Relaxed surfaces of GaRhZn3Ni2Au2 (I4mm)

Miller indices refer to the conventional cell with roughly a = 3.0 Å, c = 28.2 Å. A slab's termination, or an adsorbate's site, needn't be the most stable one. Unless it was free, the lattice is the bulk crystal's, which may come from another functional.

A (001) slab (2 Au, 1 Ga, 2 Ni, 1 Rh and 3 Zn atoms), relaxed in r2SCAN with the first 5 atoms held:
9
Lattice="3.0043 0 0 0 3.0043 0 0 0 25.8084" pbc="T T F"
Au 0 0 5.843
Zn 1.502 1.502 7.434
Ni 0 0 8.869
Ga 1.502 1.502 10.202
Rh 0 0 11.627
Zn 1.502 1.502 13.181
Ni 0 0 14.488
Zn 1.502 1.502 15.876
Au 0 0 17.477

A (001) slab with H added as an adsorbate (8 Au, 4 Ga, 1 H, 8 Ni, 4 Rh and 12 Zn atoms), relaxed in r2SCAN with the first 20 atoms held:
37
Lattice="6.0085 0 0 0 6.0085 0 0 0 25.8084" pbc="T T F"
Au 0 0 5.843
Au 3.004 0 5.843
Au 0 3.004 5.843
Au 3.004 3.004 5.843
Zn 1.502 1.502 7.434
Zn 4.506 1.502 7.434
Zn 1.502 4.506 7.434
Zn 4.506 4.506 7.434
Ni 0 0 8.869
Ni 3.004 0 8.869
Ni 0 3.004 8.869
Ni 3.004 3.004 8.869
Ga 1.502 1.502 10.202
Ga 4.506 1.502 10.202
Ga 1.502 4.506 10.202
Ga 4.506 4.506 10.202
Rh 0 0 11.627
Rh 3.004 0 11.627
Rh 0 3.004 11.627
Rh 3.004 3.004 11.627
Zn 1.502 1.532 13.171
Zn 4.506 1.503 13.181
Zn 1.502 4.477 13.171
Zn 4.506 4.506 13.181
Ni 0.038 0 14.46
Ni 2.966 0 14.46
Ni 3.032 3.004 14.516
Ni 5.981 3.004 14.516
Zn 4.506 1.413 15.869
Zn 1.502 1.47 15.861
Zn 1.502 4.539 15.861
Zn 4.506 4.595 15.869
Au 3.035 3.004 17.389
Au 5.978 3.004 17.389
Au 3.035 0 17.6
Au 5.978 0 17.6
H 1.502 0 18.518

A (001) slab with H added as an adsorbate (8 Au, 4 Ga, 1 H, 8 Ni, 4 Rh and 12 Zn atoms), relaxed in r2SCAN with the first 20 atoms held:
37
Lattice="6.0085 0 0 0 6.0085 0 0 0 25.8084" pbc="T T F"
Au 0 0 5.85
Au 3.004 0 5.85
Au 0 3.004 5.85
Au 3.004 3.004 5.85
Zn 1.502 1.502 7.451
Zn 4.506 1.502 7.451
Zn 1.502 4.506 7.451
Zn 4.506 4.506 7.451
Ni 0 0 8.836
Ni 3.004 0 8.836
Ni 0 3.004 8.836
Ni 3.004 3.004 8.836
Zn 1.502 1.502 10.15
Zn 4.506 1.502 10.15
Zn 1.502 4.506 10.15
Zn 4.506 4.506 10.15
Rh 0 0 11.682
Rh 3.004 0 11.682
Rh 0 3.004 11.682
Rh 3.004 3.004 11.682
Ga 1.496 1.502 13.133
Ga 4.513 1.502 13.133
Ga 1.521 4.506 13.12
Ga 4.488 4.506 13.12
Ni 0 3.047 14.436
Ni 0 5.966 14.436
Ni 3.004 0.028 14.469
Ni 3.004 2.977 14.469
Zn 1.41 1.502 15.874
Zn 4.598 1.502 15.874
Zn 1.472 4.506 15.866
Zn 4.537 4.506 15.866
Au 3.004 0.033 17.38
Au 3.004 2.972 17.38
Au 0 0.033 17.593
Au 0 2.971 17.593
H 0 4.506 18.497

A (001) slab with H added as an adsorbate (8 Au, 4 Ga, 1 H, 8 Ni, 4 Rh and 12 Zn atoms), relaxed in r2SCAN with the first 20 atoms held:
37
Lattice="6.0085 0 0 0 6.0085 0 0 0 25.8084" pbc="T T F"
Au 0 0 5.843
Au 3.004 0 5.843
Au 0 3.004 5.843
Au 3.004 3.004 5.843
Zn 1.502 1.502 7.434
Zn 4.506 1.502 7.434
Zn 1.502 4.506 7.434
Zn 4.506 4.506 7.434
Ni 0 0 8.869
Ni 3.004 0 8.869
Ni 0 3.004 8.869
Ni 3.004 3.004 8.869
Ga 1.502 1.502 10.202
Ga 4.506 1.502 10.202
Ga 1.502 4.506 10.202
Ga 4.506 4.506 10.202
Rh 0 0 11.627
Rh 3.004 0 11.627
Rh 0 3.004 11.627
Rh 3.004 3.004 11.627
Zn 1.49 1.49 13.172
Zn 4.519 1.489 13.173
Zn 1.489 4.519 13.173
Zn 4.52 4.52 13.173
Ni 3.005 3.005 14.412
Ni 3.004 0 14.485
Ni 0 3.004 14.485
Ni 0.001 0.001 14.578
Zn 1.535 1.535 15.852
Zn 4.475 1.534 15.852
Zn 1.534 4.475 15.852
Zn 4.476 4.476 15.851
Au 0.001 0.001 17.422
Au 3.005 0.001 17.433
Au 0.001 3.005 17.433
Au 3.006 3.006 17.497
H 6.008 6.008 19.027

A (001) slab with O added as an adsorbate (8 Au, 4 Ga, 8 Ni, 1 O, 4 Rh and 12 Zn atoms), relaxed in r2SCAN with the first 20 atoms held:
37
Lattice="6.0085 0 0 0 6.0085 0 0 0 25.8084" pbc="T T F"
Au 0 0 5.843
Au 3.004 0 5.843
Au 0 3.004 5.843
Au 3.004 3.004 5.843
Zn 1.502 1.502 7.434
Zn 4.506 1.502 7.434
Zn 1.502 4.506 7.434
Zn 4.506 4.506 7.434
Ni 0 0 8.869
Ni 3.004 0 8.869
Ni 0 3.004 8.869
Ni 3.004 3.004 8.869
Ga 1.502 1.502 10.202
Ga 4.506 1.502 10.202
Ga 1.502 4.506 10.202
Ga 4.506 4.506 10.202
Rh 0 0 11.627
Rh 3.004 0 11.627
Rh 0 3.004 11.627
Rh 3.004 3.004 11.627
Zn 1.502 1.502 13.173
Zn 4.506 1.502 13.172
Zn 1.502 4.506 13.172
Zn 4.506 4.506 13.191
Ni 0.012 0.012 14.494
Ni 2.992 0.012 14.494
Ni 0.012 2.992 14.494
Ni 2.992 2.992 14.494
Zn 1.502 1.502 15.904
Zn 4.506 1.502 15.855
Zn 1.502 4.506 15.855
Zn 4.506 4.506 15.858
Au 3.099 3.099 17.513
Au 5.913 3.099 17.513
Au 3.099 5.913 17.513
Au 5.913 5.913 17.513
O 1.502 1.502 18.005

A (001) slab with O added as an adsorbate (8 Au, 4 Ga, 8 Ni, 1 O, 4 Rh and 12 Zn atoms), relaxed in r2SCAN with the first 20 atoms held:
37
Lattice="6.0085 0 0 0 6.0085 0 0 0 25.8084" pbc="T T F"
Au 0 0 5.85
Au 3.004 0 5.85
Au 0 3.004 5.85
Au 3.004 3.004 5.85
Zn 1.502 1.502 7.451
Zn 4.506 1.502 7.451
Zn 1.502 4.506 7.451
Zn 4.506 4.506 7.451
Ni 0 0 8.836
Ni 3.004 0 8.836
Ni 0 3.004 8.836
Ni 3.004 3.004 8.836
Zn 1.502 1.502 10.15
Zn 4.506 1.502 10.15
Zn 1.502 4.506 10.15
Zn 4.506 4.506 10.15
Rh 0 0 11.682
Rh 3.004 0 11.682
Rh 0 3.004 11.682
Rh 3.004 3.004 11.682
Ga 1.496 1.502 13.147
Ga 4.512 1.502 13.147
Ga 1.537 4.506 13.121
Ga 4.472 4.506 13.121
Ni 0 3.08 14.406
Ni 0 5.933 14.406
Ni 3.004 0.038 14.509
Ni 3.004 2.966 14.509
Zn 1.343 1.502 15.899
Zn 4.665 1.502 15.899
Zn 1.392 4.506 15.897
Zn 4.617 4.506 15.897
Au 3.004 0.004 17.312
Au 3.004 3.001 17.312
Au 0 0.151 17.749
Au 0 2.853 17.749
O 0 4.506 18.884
